Relaxed point defects in Hf3ZrO8 (P-1)

Each is one defect in a periodic cell, named by the atoms that it adds and removes. Nearby atoms may have rearranged, and its site needn't be the most stable one. Unless it was free, the lattice is the bulk crystal's, which may come from another functional.

Ti in place of one Zr atom (Hf24O64TiZr7, charge -2, atomic moments summing to 1.7 μB), loosely relaxed in r2SCAN:
96
Lattice="1.7794 10.4583 -0.0022 -9.3587 5.2644 0.0025 -0.8717 -5.2199 10.3862" pbc="T T T"
Hf -5.57 4.172 0.217
Hf -4.703 9.38 0.242
Hf 0.448 9.379 0.227
Hf -0.405 4.144 0.255
O -2.088 0.795 0.895
O -6.327 6.05 0.88
O -1.216 6.021 0.905
O -5.415 11.293 0.866
O -8.713 7.739 1.215
O -3.543 7.726 1.25
O -4.453 2.499 1.253
O -4.018 5.137 1.323
O -9.126 5.153 1.328
O -8.241 10.429 1.282
O -3.107 10.361 1.319
O -7.775 12.996 1.257
O -6.735 3.433 1.711
O -1.646 3.41 1.702
O -0.724 8.623 1.704
O -5.847 8.67 1.699
Hf -0.859 1.559 2.388
Hf 0.027 6.719 2.378
Hf -5.174 6.831 2.381
Hf -4.237 11.996 2.368
Zr -8.461 3.744 2.82
Zr -3.345 3.731 2.817
Ti -7.608 8.938 2.825
Zr -2.45 8.937 2.809
O -2.621 1.806 3.466
O -1.707 7.034 3.477
O -6.853 7.055 3.478
O -5.924 12.305 3.475
O -0.247 0.103 3.859
O -4.939 2.749 3.94
O -4.482 5.384 3.864
O 0.591 5.372 3.897
O 1.093 7.949 3.921
O -4.033 7.974 3.945
O -3.571 10.608 3.857
O 0.104 2.67 3.957
O -2.161 4.441 4.329
O -7.269 4.471 4.324
O -1.252 9.665 4.318
O -6.374 9.693 4.353
Hf -8.02 6.389 4.943
Hf -7.124 11.521 4.927
Hf -3.783 1.102 4.969
Hf -2.893 6.334 4.971
Hf -1.309 -1.089 5.401
Hf -0.396 4.141 5.363
Hf -5.557 4.183 5.405
Hf -4.706 9.407 5.391
O -7.187 0.844 6.069
O -2.072 0.803 6.059
O -1.188 6.04 6.069
O -6.302 6.07 6.064
O -9.531 2.541 6.429
O -4.401 2.533 6.443
O -4.858 -0.096 6.528
O -9.102 5.145 6.514
O -3.98 5.124 6.522
O -8.629 7.779 6.462
O -3.521 7.75 6.451
O -8.21 10.371 6.538
O -2.507 -1.785 6.899
O -1.611 3.446 6.9
O -6.736 3.468 6.903
O -5.841 8.702 6.938
Zr -0.873 1.54 7.556
Zr -5.994 1.554 7.565
Zr -5.113 6.784 7.573
Zr 0.023 6.759 7.551
Hf -4.21 -1.496 8.014
Hf -3.319 3.731 8.009
Hf -8.455 3.751 8.002
Hf -7.56 8.975 8.018
O -2.594 1.848 8.678
O -7.72 1.867 8.673
O -6.835 7.093 8.679
O -1.703 7.077 8.675
O -0.212 0.127 9.038
O -0.655 -2.462 9.115
O -5.335 0.143 9.061
O -4.887 2.777 9.134
O 0.227 2.758 9.142
O -4.425 5.378 9.052
O 0.678 5.359 9.064
O -3.997 8.011 9.139
O -3.012 -0.772 9.498
O -7.253 4.478 9.479
O -2.121 4.456 9.496
O -6.369 9.705 9.506
Hf -3.77 1.104 10.179
Hf -8.905 1.151 10.177
Hf -8.025 6.347 10.192
Hf -2.875 6.34 10.172

Ti in place of one Zr atom (Hf48O128TiZr15), relaxed in r2SCAN:
192
Lattice="-8.469 10.4936 0.0014 -10.2303 0.0445 10.3886 10.2664 -0.026 10.3815" pbc="T T T"
O -4.004 5.132 1.326
O -8.238 10.376 1.328
O -1.627 3.406 1.705
O -5.851 8.653 1.705
Hf -0.864 1.548 2.37
Hf -5.12 6.775 2.375
Zr -3.336 3.721 2.821
Zr -7.57 8.976 2.816
O -2.581 1.822 3.494
O -6.826 7.066 3.487
O -0.231 0.152 3.87
O -4.928 2.745 3.941
O 0.262 2.776 3.898
O -4.471 5.378 3.866
O -9.158 8.002 3.942
O -4.034 7.98 3.939
O -2.14 4.448 4.322
O -7.269 4.465 4.324
O -11.501 9.711 4.325
O -6.364 9.726 4.298
Hf -3.78 1.109 4.973
Hf 1.34 1.116 4.965
Hf -2.891 6.337 4.976
Hf -8.016 6.357 4.978
Hf -5.554 4.17 5.414
Hf -0.413 4.154 5.389
Hf -9.787 9.421 5.417
Hf -4.667 9.404 5.408
O 3.058 0.808 6.049
O -2.073 0.811 6.07
O -1.172 6.045 6.058
O -6.306 6.06 6.069
O -4.411 2.53 6.448
O 0.706 2.514 6.434
O -3.524 7.76 6.448
O -9.102 5.147 6.533
O -3.978 5.13 6.529
O 1.155 5.109 6.521
O -8.645 7.778 6.451
O -13.337 10.389 6.527
O -8.209 10.381 6.524
O -3.091 10.358 6.522
O -1.616 3.449 6.902
O 3.493 3.425 6.88
O -6.742 3.463 6.907
O -10.974 8.709 6.912
O -5.857 8.696 6.902
O -0.729 8.676 6.908
Zr -0.879 1.539 7.569
Zr 4.25 1.518 7.565
Zr -5.999 1.553 7.572
Zr -10.229 6.797 7.581
Zr -5.113 6.782 7.575
Zr 0.014 6.761 7.568
Hf -8.448 3.746 8.017
Hf -3.324 3.729 8.013
Hf 1.797 3.714 8.009
Hf -12.685 8.991 8.016
Hf -7.563 8.979 8.016
Hf -2.437 8.959 8.013
O -2.6 1.847 8.683
O 2.527 1.831 8.671
O -7.716 1.867 8.684
O -11.948 7.112 8.686
O -6.834 7.095 8.689
O -1.709 7.076 8.678
O -5.334 0.14 9.063
O -0.212 0.124 9.062
O 4.915 0.107 9.058
O 5.357 2.74 9.129
O -10.012 2.789 9.132
O -4.895 2.776 9.142
O 0.234 2.758 9.13
O -9.558 5.386 9.084
O -4.452 5.367 9.071
O 0.681 5.352 9.06
O -14.25 8.032 9.134
O -9.127 8.02 9.142
O -4.004 8.002 9.135
O 1.124 7.985 9.132
O 2.999 4.44 9.488
O -12.361 4.485 9.511
O -7.249 4.473 9.502
O -2.129 4.46 9.497
O -16.609 9.735 9.499
O -11.493 9.724 9.502
O -6.363 9.706 9.496
O -1.239 9.686 9.498
Hf -8.896 1.138 10.181
Hf -3.781 1.114 10.176
Hf 1.35 1.094 10.168
Hf 6.482 1.076 10.172
Hf -2.885 6.34 10.173
Hf 2.243 6.324 10.17
Hf -13.112 6.363 10.179
Hf -8.005 6.351 10.19
Hf 4.701 4.136 10.597
Hf -10.631 4.172 10.641
Hf -5.569 4.175 10.615
Hf -0.427 4.154 10.599
Hf -14.906 9.432 10.6
Hf -9.791 9.413 10.605
Hf -4.66 9.402 10.6
Hf 0.465 9.385 10.6
O -7.192 0.827 11.283
O -2.079 0.809 11.28
O 3.054 0.792 11.273
O 8.187 0.776 11.274
O -1.18 6.037 11.276
O 3.946 6.02 11.272
O -11.398 6.062 11.283
O -6.295 6.059 11.276
O -9.549 2.521 11.634
O -4.478 2.522 11.647
O 0.691 2.492 11.636
O 5.818 2.474 11.635
O -8.663 7.742 11.646
O -3.54 7.739 11.639
O 1.586 7.721 11.636
O -13.781 7.769 11.64
O -3.991 5.141 11.715
O 1.135 5.125 11.708
O -13.349 10.408 11.712
O -8.228 10.386 11.71
O -3.099 10.372 11.71
O -9.071 5.104 11.789
O -1.609 3.416 12.089
O 3.522 3.402 12.089
O -6.804 3.464 12.129
O -0.711 8.647 12.092
O -10.955 8.673 12.097
O -5.837 8.665 12.093
Hf -0.875 1.536 12.758
Hf 4.251 1.52 12.757
Hf -6.017 1.565 12.765
Hf -10.214 6.771 12.775
Hf -5.106 6.786 12.764
Hf 0.018 6.768 12.758
Zr -3.324 3.735 13.204
Zr 1.803 3.716 13.2
Zr -12.675 8.994 13.199
Zr -7.557 8.978 13.203
Zr -2.43 8.963 13.202
Ti -8.363 3.738 13.259
O -2.585 1.822 13.862
O 2.544 1.805 13.864
O -7.719 1.914 13.854
O -11.934 7.081 13.869
O -6.81 7.07 13.873
O -1.688 7.05 13.866
O -0.222 0.138 14.247
O 4.906 0.122 14.246
O -5.352 0.167 14.244
O 0.671 5.372 14.249
O 0.212 2.739 14.323
O -4.918 2.762 14.326
O -9.563 5.395 14.262
O -4.459 5.384 14.252
O -9.144 8.001 14.331
O -4.018 7.984 14.326
O -7.282 4.441 14.629
O -2.127 4.455 14.708
O -11.489 9.72 14.711
O -6.361 9.703 14.705
Hf -8.019 6.364 15.349
Hf -3.769 1.116 15.358
Hf 1.358 1.098 15.358
Hf -2.874 6.344 15.361
Hf -5.534 4.168 15.795
Hf -0.412 4.162 15.798
Hf -9.775 9.427 15.801
Hf -4.648 9.407 15.797
O -2.055 0.824 16.448
O 3.07 0.802 16.45
O -6.301 6.039 16.43
O -1.163 6.051 16.454
O -4.397 2.543 16.826
O 0.733 2.522 16.829
O -8.63 7.782 16.826
O -3.507 7.761 16.832
O -3.968 5.129 16.904
O -8.194 10.383 16.91
O -1.598 3.455 17.291
O -5.838 8.69 17.285
Zr -5.098 6.78 17.948
Zr -0.855 1.543 17.956
Hf -3.295 3.742 18.409
Hf -7.541 8.985 18.399
O -2.578 1.855 19.062
O -6.814 7.097 19.058
O -0.19 0.134 19.448
O -4.415 5.378 19.446

Ti in place of one Zr atom (Hf48O128TiZr15, charge +2), loosely relaxed in r2SCAN:
192
Lattice="-8.469 10.4936 0.0014 -10.2303 0.0445 10.3886 10.2664 -0.026 10.3815" pbc="T T T"
O -3.997 5.134 1.32
O -8.241 10.396 1.333
O -1.605 3.387 1.689
O -5.862 8.63 1.676
Hf -0.897 1.522 2.39
Hf -5.12 6.776 2.374
Zr -3.334 3.718 2.812
Zr -7.566 8.981 2.806
O -2.582 1.813 3.496
O -6.792 7.115 3.528
O -0.24 0.135 3.885
O -4.916 2.741 3.937
O 0.281 2.722 3.859
O -4.444 5.374 3.862
O -9.15 8 3.933
O -4.013 7.982 3.927
O -6.289 9.883 4.171
O -7.252 4.48 4.297
O -2.082 4.455 4.276
O -11.51 9.702 4.319
Hf -3.791 1.097 4.977
Hf 1.286 1.085 5.046
Hf -2.873 6.332 4.968
Hf -8.015 6.353 4.974
Hf -0.388 4.138 5.381
Hf -5.556 4.162 5.406
Hf -9.81 9.404 5.408
Hf -4.663 9.417 5.394
O -1.125 6.039 6.02
O -2.073 0.804 6.067
O 3.017 0.772 6.113
O -6.311 6.032 6.079
O -4.415 2.522 6.446
O 0.701 2.526 6.442
O -8.655 7.779 6.442
O -3.515 7.759 6.433
O -9.104 5.145 6.526
O -3.96 5.127 6.51
O 1.182 5.117 6.498
O -13.344 10.376 6.526
O -8.2 10.385 6.505
O -3.101 10.354 6.503
O -5.882 8.67 6.832
O -6.76 3.437 6.883
O 3.53 3.41 6.91
O -1.607 3.458 6.877
O -10.993 8.698 6.902
O -0.733 8.677 6.907
Zr -5.098 6.779 7.548
Zr -6 1.544 7.563
Zr -0.888 1.546 7.574
Zr 4.244 1.499 7.587
Zr -10.24 6.796 7.566
Zr -0.008 6.762 7.586
Hf -8.45 3.74 8.006
Hf -3.324 3.734 8
Hf 1.816 3.718 8.018
Hf -12.699 8.979 8.01
Hf -7.556 8.974 8.003
Hf -2.441 8.957 8.008
O 2.533 1.839 8.686
O -7.7 1.874 8.713
O -2.596 1.854 8.666
O -11.958 7.11 8.683
O -6.814 7.11 8.674
O -1.719 7.066 8.666
O -0.208 0.123 9.047
O 0.686 5.354 9.049
O -5.339 0.137 9.068
O 4.917 0.093 9.058
O 5.361 2.73 9.133
O -4.89 2.773 9.133
O 0.237 2.761 9.122
O -9.567 5.388 9.071
O -4.457 5.362 9.059
O -14.279 8.019 9.123
O -9.12 8.021 9.125
O -4.007 7.998 9.124
O 1.129 7.988 9.127
O -10.007 2.778 9.169
O 3.002 4.443 9.495
O -12.381 4.498 9.5
O -7.247 4.492 9.47
O -2.13 4.458 9.486
O -11.492 9.726 9.483
O -6.355 9.705 9.476
O -1.238 9.679 9.493
O -16.586 9.755 9.493
Hf -7.99 6.373 10.142
Hf -8.88 1.12 10.179
Hf -3.762 1.108 10.15
Hf 1.354 1.091 10.167
Hf 6.476 1.067 10.177
Hf -2.891 6.334 10.173
Hf 2.243 6.322 10.179
Hf -13.142 6.381 10.166
Hf 4.701 4.13 10.604
Hf -10.695 4.192 10.584
Hf -5.572 4.186 10.585
Hf -0.423 4.155 10.587
Hf -14.896 9.425 10.606
Hf -9.787 9.415 10.583
Hf -4.666 9.388 10.6
Hf 0.46 9.383 10.6
O -2.07 0.806 11.263
O 3.048 0.772 11.279
O 8.181 0.768 11.275
O -6.31 6.046 11.27
O -1.182 6.036 11.268
O 3.943 6.013 11.283
O -11.409 6.072 11.269
O -7.224 0.814 11.385
O -4.481 2.525 11.634
O 0.697 2.487 11.63
O 5.825 2.469 11.639
O -8.667 7.73 11.634
O -3.553 7.729 11.635
O 1.591 7.729 11.635
O -13.778 7.781 11.635
O -9.477 2.543 11.701
O -9.107 5.103 11.729
O -4.001 5.135 11.709
O 1.136 5.126 11.703
O -13.333 10.417 11.7
O -8.227 10.373 11.703
O -3.102 10.363 11.707
O -1.597 3.413 12.076
O 3.52 3.387 12.083
O -6.855 3.45 12.1
O -5.852 8.642 12.093
O -0.715 8.644 12.091
O -10.946 8.668 12.086
Hf -0.861 1.528 12.749
Hf -5.916 1.567 12.729
Hf 4.249 1.512 12.756
Hf -10.217 6.793 12.753
Hf -5.119 6.767 12.766
Hf 0.019 6.765 12.753
Ti -8.551 3.742 12.983
Zr -3.287 3.743 13.192
Zr 1.803 3.711 13.198
Zr -12.664 8.992 13.192
Zr -7.558 8.969 13.191
Zr -2.441 8.951 13.193
O -2.569 1.813 13.845
O 2.55 1.802 13.876
O -6.847 6.999 13.873
O -1.694 7.04 13.858
O -11.905 7.084 13.866
O -0.219 0.134 14.244
O 4.896 0.11 14.246
O -5.329 0.176 14.223
O -7.473 2.162 14.161
O -9.353 5.34 14.211
O 0.673 5.37 14.246
O -4.856 2.744 14.314
O 0.214 2.736 14.325
O -4.484 5.352 14.254
O -9.165 8.012 14.333
O -4.032 7.965 14.32
O -7.407 3.564 14.631
O -2.131 4.448 14.712
O -11.486 9.721 14.705
O -6.369 9.682 14.699
Hf -3.743 1.107 15.345
Hf -2.876 6.34 15.348
Hf 1.356 1.091 15.356
Hf -8.073 6.476 15.419
Hf -5.45 4.084 15.823
Hf -0.406 4.158 15.798
Hf -9.784 9.45 15.805
Hf -4.653 9.394 15.789
O -6.353 5.919 16.333
O -1.173 6.046 16.447
O -2.049 0.829 16.452
O 3.049 0.767 16.468
O -4.378 2.526 16.827
O 0.731 2.515 16.84
O -3.53 7.738 16.828
O -8.645 7.818 16.841
O -3.977 5.108 16.902
O -8.198 10.384 16.92
O -5.874 8.633 17.244
O -1.593 3.454 17.301
Zr -5.13 6.75 17.921
Zr -0.851 1.542 17.966
Hf -3.297 3.727 18.412
Hf -7.536 8.995 18.41
O -6.826 7.084 19.037
O -2.572 1.856 19.073
O -4.428 5.375 19.433
O -0.176 0.133 19.457

Ti in place of one Zr atom (Hf48O128TiZr15, charge -1, atomic moments summing to 0.9 μB), relaxed in r2SCAN:
192
Lattice="-8.469 10.4936 0.0014 -10.2303 0.0445 10.3886 10.2664 -0.026 10.3815" pbc="T T T"
O -4.012 5.132 1.327
O -8.238 10.375 1.328
O -1.635 3.406 1.707
O -5.856 8.652 1.708
Hf -0.865 1.549 2.385
Hf -5.123 6.775 2.376
Zr -3.339 3.72 2.82
Zr -7.576 8.97 2.82
O -2.608 1.807 3.479
O -6.832 7.058 3.485
O -0.243 0.115 3.865
O -4.937 2.745 3.943
O 0.161 2.7 3.945
O -4.477 5.379 3.865
O -9.165 7.988 3.945
O -4.041 7.979 3.938
O -2.154 4.443 4.326
O -7.271 4.463 4.324
O -11.507 9.705 4.33
O -6.378 9.702 4.314
Hf -3.785 1.107 4.973
Hf 1.332 1.113 4.957
Hf -2.891 6.336 4.975
Hf -8.02 6.353 4.977
Hf -0.408 4.144 5.376
Hf -5.555 4.17 5.413
Hf -9.788 9.416 5.416
Hf -4.669 9.407 5.408
O -2.075 0.81 6.066
O 3.057 0.808 6.054
O -1.183 6.043 6.063
O -6.309 6.059 6.066
O -4.411 2.53 6.447
O -8.645 7.775 6.449
O -3.525 7.76 6.448
O 0.719 2.513 6.452
O -9.102 5.146 6.526
O -3.982 5.127 6.525
O 1.147 5.107 6.53
O -13.337 10.391 6.528
O -8.217 10.376 6.527
O -3.089 10.357 6.523
O -1.615 3.445 6.9
O 3.503 3.429 6.91
O -6.743 3.461 6.903
O -10.977 8.709 6.913
O -5.856 8.699 6.906
O -0.731 8.676 6.905
Zr -0.877 1.54 7.565
Zr 4.25 1.519 7.565
Zr -5.998 1.554 7.574
Zr -10.231 6.798 7.578
Zr -5.115 6.783 7.574
Zr 0.014 6.759 7.561
Hf -8.449 3.75 8.019
Hf -3.321 3.729 8.012
Hf 1.796 3.714 8.01
Hf -12.685 8.992 8.019
Hf -7.563 8.976 8.017
Hf -2.437 8.958 8.012
O -2.596 1.848 8.682
O 2.529 1.831 8.68
O -7.718 1.867 8.681
O -11.951 7.112 8.684
O -6.833 7.098 8.681
O -1.708 7.077 8.679
O -5.334 0.14 9.061
O -0.209 0.126 9.063
O 4.917 0.106 9.06
O 5.358 2.742 9.134
O -10.012 2.794 9.133
O -4.892 2.77 9.136
O 0.231 2.757 9.136
O -9.568 5.388 9.065
O -4.435 5.376 9.055
O 0.679 5.354 9.064
O -14.249 8.035 9.136
O -9.132 8.021 9.14
O -4.004 8.005 9.135
O 1.122 7.986 9.134
O 2.994 4.441 9.497
O -12.368 4.489 9.503
O -7.249 4.481 9.486
O -2.124 4.458 9.497
O -16.614 9.733 9.499
O -11.489 9.721 9.501
O -6.362 9.708 9.498
O -1.24 9.686 9.497
Hf -8.901 1.138 10.181
Hf -3.777 1.113 10.177
Hf 1.35 1.096 10.169
Hf 6.483 1.078 10.171
Hf -8.014 6.349 10.195
Hf -2.886 6.34 10.171
Hf 2.24 6.326 10.17
Hf -13.12 6.364 10.178
Hf 4.697 4.136 10.598
Hf -10.638 4.183 10.644
Hf -5.569 4.164 10.623
Hf -0.425 4.155 10.6
Hf -14.911 9.434 10.603
Hf -9.787 9.416 10.607
Hf -4.658 9.404 10.6
Hf 0.463 9.388 10.602
O -7.197 0.818 11.272
O -2.069 0.81 11.278
O 3.055 0.794 11.274
O 8.18 0.772 11.272
O -1.179 6.037 11.275
O 3.942 6.02 11.274
O -11.429 6.065 11.292
O -6.289 6.067 11.267
O -9.559 2.522 11.631
O -4.422 2.509 11.641
O 0.696 2.494 11.638
O 5.812 2.473 11.634
O -3.538 7.741 11.637
O 1.582 7.721 11.637
O -13.789 7.77 11.641
O -8.659 7.766 11.645
O -3.982 5.143 11.713
O 1.136 5.126 11.712
O -9.094 5.169 11.726
O -13.35 10.406 11.707
O -8.223 10.394 11.711
O -3.099 10.373 11.712
O -6.731 3.44 12.089
O -1.599 3.419 12.093
O 3.52 3.402 12.092
O -0.714 8.646 12.094
O -10.958 8.679 12.094
O -5.831 8.672 12.093
Hf -0.873 1.538 12.76
Hf 4.251 1.52 12.757
Hf -6.029 1.588 12.758
Hf -10.214 6.773 12.771
Hf -5.107 6.784 12.759
Hf 0.016 6.766 12.758
Ti -8.429 3.706 13.224
Zr -3.326 3.733 13.202
Zr 1.801 3.715 13.201
Zr -12.678 8.998 13.2
Zr -7.555 8.981 13.204
Zr -2.434 8.96 13.204
O -7.74 1.864 13.847
O -2.575 1.823 13.868
O 2.543 1.804 13.864
O -1.689 7.049 13.866
O -11.943 7.083 13.868
O -6.804 7.085 13.866
O -0.22 0.14 14.249
O 4.902 0.121 14.245
O -4.448 5.39 14.247
O 0.668 5.367 14.247
O -5.347 0.164 14.251
O 0.215 2.739 14.325
O -4.905 2.757 14.327
O -9.595 5.403 14.267
O -9.143 8.004 14.322
O -4.018 7.986 14.33
O -7.258 4.483 14.685
O -2.123 4.455 14.706
O -11.486 9.719 14.71
O -6.358 9.707 14.71
Hf -8.005 6.337 15.335
Hf -3.77 1.118 15.359
Hf 1.358 1.098 15.36
Hf -2.878 6.342 15.362
Hf -5.572 4.184 15.778
Hf -0.414 4.16 15.798
Hf -9.772 9.422 15.799
Hf -4.648 9.408 15.8
O -2.052 0.822 16.45
O 3.071 0.805 16.448
O -6.291 6.071 16.45
O -1.162 6.05 16.452
O -4.398 2.535 16.832
O 0.731 2.52 16.828
O -8.634 7.782 16.831
O -3.503 7.766 16.832
O -3.961 5.14 16.907
O -8.192 10.383 16.91
O -1.6 3.455 17.289
O -5.834 8.7 17.293
Zr -0.856 1.544 17.956
Zr -5.092 6.785 17.953
Hf -3.305 3.744 18.4
Hf -7.544 8.983 18.399
O -2.581 1.855 19.059
O -6.813 7.1 19.065
O -0.195 0.133 19.446
O -4.424 5.377 19.449

Ti in place of one Zr atom (Hf24O64TiZr7, charge +2), loosely relaxed in HSE06:
96
Lattice="1.7794 10.4583 -0.0022 -9.3587 5.2644 0.0025 -0.8717 -5.2199 10.3862" pbc="T T T"
Hf -5.568 4.16 0.234
Hf -0.475 4.164 0.198
Hf -4.71 9.41 0.208
Hf 0.436 9.387 0.203
O -2.098 0.79 0.903
O -1.188 6.037 0.881
O -5.458 11.248 0.911
O -6.357 6.034 1.003
O -3.622 7.754 1.242
O -4.463 2.51 1.272
O -9.142 5.166 1.336
O -4.002 5.155 1.312
O -8.62 7.771 1.32
O -3.136 10.361 1.327
O -7.797 12.966 1.255
O -8.25 10.322 1.351
O -6.781 3.388 1.679
O -1.621 3.385 1.678
O -0.726 8.624 1.696
O -6.005 8.661 1.711
Hf -5.048 6.791 2.347
Hf -0.898 1.532 2.39
Hf 0.018 6.759 2.365
Hf -4.258 12.005 2.383
Ti -7.685 8.96 2.592
Zr -3.328 3.721 2.809
Zr -8.461 3.757 2.806
Zr -2.418 8.969 2.807
O -2.588 1.837 3.499
O -1.657 7.055 3.479
O -5.95 12.304 3.536
O 0.906 5.311 3.825
O -4.438 5.392 3.841
O -6.603 7.388 3.78
O -0.242 0.149 3.892
O 0.289 2.734 3.858
O -4.92 2.76 3.935
O -3.962 7.965 3.924
O -3.618 10.589 3.872
O 1.08 7.998 3.952
O -7.192 4.654 4.174
O -6.531 8.777 4.223
O -2.078 4.466 4.271
O -1.275 9.707 4.315
Hf -3.805 1.127 4.968
Hf -2.846 6.313 4.955
Hf -7.202 11.72 5.045
Hf -8.079 6.351 5.053
Hf -1.374 -1.037 5.428
Hf -0.38 4.145 5.387
Hf -5.571 4.189 5.399
Hf -4.583 9.304 5.439
O -1.128 6.033 6.036
O -5.497 11.124 5.955
O -2.102 0.821 6.084
O -6.366 6.005 6.146
O -4.461 2.517 6.449
O -3.518 7.741 6.443
O -8.668 7.8 6.447
O -4.906 -0.121 6.524
O -9.583 2.589 6.47
O -3.998 5.121 6.501
O -9.114 5.178 6.52
O -8.186 10.395 6.508
O -6.84 3.369 6.779
O -2.536 -1.79 6.916
O -1.622 3.455 6.872
O -5.832 8.657 6.907
Zr -6.041 1.533 7.528
Zr -0.899 1.573 7.583
Zr -5.12 6.769 7.585
Zr -0.021 6.769 7.597
Hf -4.227 -1.501 8.036
Hf -3.334 3.734 8.003
Hf -8.456 3.756 8.022
Hf -7.537 8.999 8.017
O -7.714 1.879 8.676
O -2.596 1.879 8.681
O -6.811 7.139 8.713
O -1.712 7.085 8.692
O -0.204 0.141 9.065
O -5.343 0.151 9.053
O -4.915 2.769 9.11
O 0.248 2.776 9.122
O -4.454 5.36 9.069
O 0.7 5.368 9.062
O -4.002 7.998 9.149
O -0.642 -2.469 9.164
O -7.236 4.509 9.447
O -3.025 -0.738 9.484
O -2.131 4.473 9.484
O -6.338 9.753 9.493
Hf -3.782 1.123 10.141
Hf -8.878 1.128 10.18
Hf -2.892 6.334 10.19
Hf -7.997 6.381 10.153

Ti in place of one Zr atom (Hf24O64TiZr7, charge -1, atomic moments summing to 0.9 μB), loosely relaxed in HSE06:
96
Lattice="1.7794 10.4583 -0.0022 -9.3587 5.2644 0.0025 -0.8717 -5.2199 10.3862" pbc="T T T"
Hf -5.572 4.168 0.218
Hf -4.7 9.382 0.234
Hf 0.443 9.38 0.225
Hf -0.41 4.143 0.251
O -2.09 0.792 0.903
O -6.327 6.037 0.89
O -1.2 6.013 0.906
O -5.422 11.275 0.883
O -8.7 7.744 1.241
O -4.458 2.499 1.255
O -4.017 5.131 1.322
O -9.133 5.151 1.332
O -3.559 7.726 1.253
O -8.233 10.389 1.334
O -3.118 10.356 1.326
O -7.793 12.983 1.258
O -6.749 3.421 1.701
O -1.641 3.403 1.699
O -0.733 8.621 1.699
O -5.858 8.655 1.692
Hf -0.867 1.558 2.388
Hf 0.02 6.728 2.381
Hf -5.158 6.817 2.372
Hf -4.238 12.003 2.371
Zr -8.458 3.742 2.819
Zr -3.34 3.729 2.817
Ti -7.546 8.93 2.833
Zr -2.438 8.942 2.813
O -2.6 1.829 3.487
O -1.699 7.049 3.487
O -6.86 7.101 3.467
O -5.926 12.317 3.489
O -0.233 0.122 3.865
O 0.176 2.709 3.943
O -4.922 2.757 3.94
O -4.471 5.39 3.861
O 0.643 5.36 3.877
O -4.021 7.984 3.937
O 1.1 7.959 3.931
O -3.566 10.612 3.859
O -7.26 4.492 4.302
O -2.151 4.455 4.315
O -6.378 9.712 4.295
O -1.246 9.682 4.31
Hf -7.133 11.552 4.946
Hf -3.78 1.104 4.972
Hf -2.892 6.337 4.971
Hf -8.021 6.38 4.953
Hf -1.319 -1.081 5.41
Hf -0.413 4.148 5.377
Hf -5.562 4.183 5.407
Hf -4.703 9.405 5.392
O -7.203 0.822 6.071
O -2.077 0.798 6.077
O -1.188 6.032 6.071
O -6.309 6.065 6.064
O -9.55 2.54 6.443
O -4.422 2.525 6.446
O -3.538 7.75 6.448
O -4.881 -0.102 6.523
O -9.113 5.146 6.524
O -3.993 5.124 6.522
O -8.652 7.774 6.45
O -8.222 10.37 6.532
O -2.515 -1.797 6.896
O -1.622 3.432 6.891
O -6.75 3.452 6.89
O -5.863 8.684 6.905
Zr -0.878 1.543 7.566
Zr -6.002 1.554 7.566
Zr -5.116 6.785 7.57
Zr 0.01 6.761 7.56
Hf -4.209 -1.498 8.015
Hf -8.451 3.748 8.009
Hf -3.321 3.73 8.012
Hf -7.561 8.975 8.02
O -7.711 1.874 8.681
O -2.585 1.859 8.687
O -6.827 7.102 8.688
O -1.7 7.084 8.681
O -0.646 -2.467 9.127
O -5.324 0.145 9.058
O -0.203 0.129 9.058
O -4.884 2.772 9.131
O 0.235 2.759 9.139
O -4.426 5.379 9.052
O 0.687 5.362 9.062
O -3.993 8.009 9.134
O -3.006 -0.764 9.493
O -7.246 4.486 9.476
O -2.12 4.467 9.49
O -6.361 9.716 9.491
Hf -8.898 1.144 10.179
Hf -3.762 1.101 10.175
Hf -8.013 6.345 10.19
Hf -2.876 6.337 10.172
